Relaxed structures: BeCu2SnSe4

In BeCu2SnSe4, one Cu atom in 8 (site 1 of 2) was replaced by Ni or Pt. All runs used one cell of 32 atoms, in which the atoms and the lattice relaxed.

BeCu2SnSe4 (I-4), relaxed in r2SCAN (VASP):
{"group": "I-4", "cell": {"a": 5.598, "c": 11.011}, "sites": [["Be", "2b", 0, 0, 0.5], ["Cu", "2a", 0, 0, 0], ["Cu", "2c", 0, 0.5, 0.25], ["Se", "8g", 0.2242, 0.7495, 0.387], ["Sn", "2d", 0, 0.5, 0.75]]}

BeCu2SnSe4 (I-4), relaxed in PBEsol (VASP):
{"group": "I-4", "cell": {"a": 5.559, "c": 10.95}, "sites": [["Be", "2b", 0, 0, 0.5], ["Cu", "2a", 0, 0, 0], ["Cu", "2c", 0, 0.5, 0.25], ["Se", "8g", 0.2224, 0.7464, 0.388], ["Sn", "2d", 0, 0.5, 0.75]]}

Ni substituting for Cu (site 1 of 2) in BeCu2SnSe4 (I-4), 1 in 8, spin-polarized, relaxed in r2SCAN (VASP):
{"group": "I-4", "cell": {"a": 7.934, "c": 21.873}, "sites": [["Be", "4e", 0, 0, 0.2507], ["Be", "4f", 0, 0.5, 0.5009], ["Cu", "2b", 0, 0, 0.5], ["Cu", "2c", 0, 0.5, 0.25], ["Cu", "2d", 0, 0.5, 0.75], ["Cu", "8g", 0.2479, 0.7518, 0.8754], ["Ni", "2a", 0, 0, 0], ["Se", "8g", 0.0122, 0.7634, 0.8063], ["Se", "8g", 0.013, 0.2625, 0.5568], ["Se", "8g", 0.0138, 0.7616, 0.3071], ["Se", "8g", 0.0147, 0.2614, 0.0542], ["Sn", "8g", 0.2478, 0.7499, 0.1242]]}

Ni substituting for Cu (site 1 of 2) in BeCu2SnSe4 (I-4), 1 in 8, spin-polarized, relaxed in PBEsol (VASP):
{"group": "I-4", "cell": {"a": 7.854, "c": 21.869}, "sites": [["Be", "4e", 0, 0, 0.2507], ["Be", "4f", 0, 0.5, 0.5012], ["Cu", "2b", 0, 0, 0.5], ["Cu", "2c", 0, 0.5, 0.25], ["Cu", "2d", 0, 0.5, 0.75], ["Cu", "8g", 0.2474, 0.2479, 0.1243], ["Ni", "2a", 0, 0, 0], ["Se", "8g", 0.0153, 0.7626, 0.8058], ["Se", "8g", 0.0155, 0.2616, 0.5563], ["Se", "8g", 0.0175, 0.7609, 0.3066], ["Se", "8g", 0.0178, 0.258, 0.0532], ["Sn", "8g", 0.2469, 0.7496, 0.1244]]}

Pt substituting for Cu (site 1 of 2) in BeCu2SnSe4 (I-4), 1 in 8, relaxed in r2SCAN (VASP):
{"group": "I-4", "cell": {"a": 7.981, "c": 21.794}, "sites": [["Be", "4e", 0, 0, 0.2497], ["Be", "4f", 0, 0.5, 0.5029], ["Cu", "2b", 0, 0, 0.5], ["Cu", "2c", 0, 0.5, 0.25], ["Cu", "2d", 0, 0.5, 0.75], ["Cu", "8g", 0.2498, 0.25, 0.6253], ["Pt", "2a", 0, 0, 0], ["Se", "8g", 0.0113, 0.2613, 0.5573], ["Se", "8g", 0.0118, 0.7633, 0.807], ["Se", "8g", 0.0136, 0.7627, 0.3061], ["Se", "8g", 0.019, 0.2719, 0.0548], ["Sn", "8g", 0.2451, 0.7483, 0.1241]]}

Pt substituting for Cu (site 1 of 2) in BeCu2SnSe4 (I-4), 1 in 8, relaxed in PBEsol (VASP):
{"group": "I-4", "cell": {"a": 7.928, "c": 21.667}, "sites": [["Be", "4e", 0, 0, 0.25], ["Be", "4f", 0, 0.5, 0.5037], ["Cu", "2b", 0, 0, 0.5], ["Cu", "2c", 0, 0.5, 0.25], ["Cu", "2d", 0, 0.5, 0.75], ["Cu", "8g", 0.2494, 0.7496, 0.8746], ["Pt", "2a", 0, 0, 0], ["Se", "8g", 0.0135, 0.2602, 0.5569], ["Se", "8g", 0.0146, 0.7626, 0.8062], ["Se", "8g", 0.0161, 0.7616, 0.3058], ["Se", "8g", 0.0229, 0.2722, 0.054], ["Sn", "8g", 0.244, 0.7488, 0.124]]}
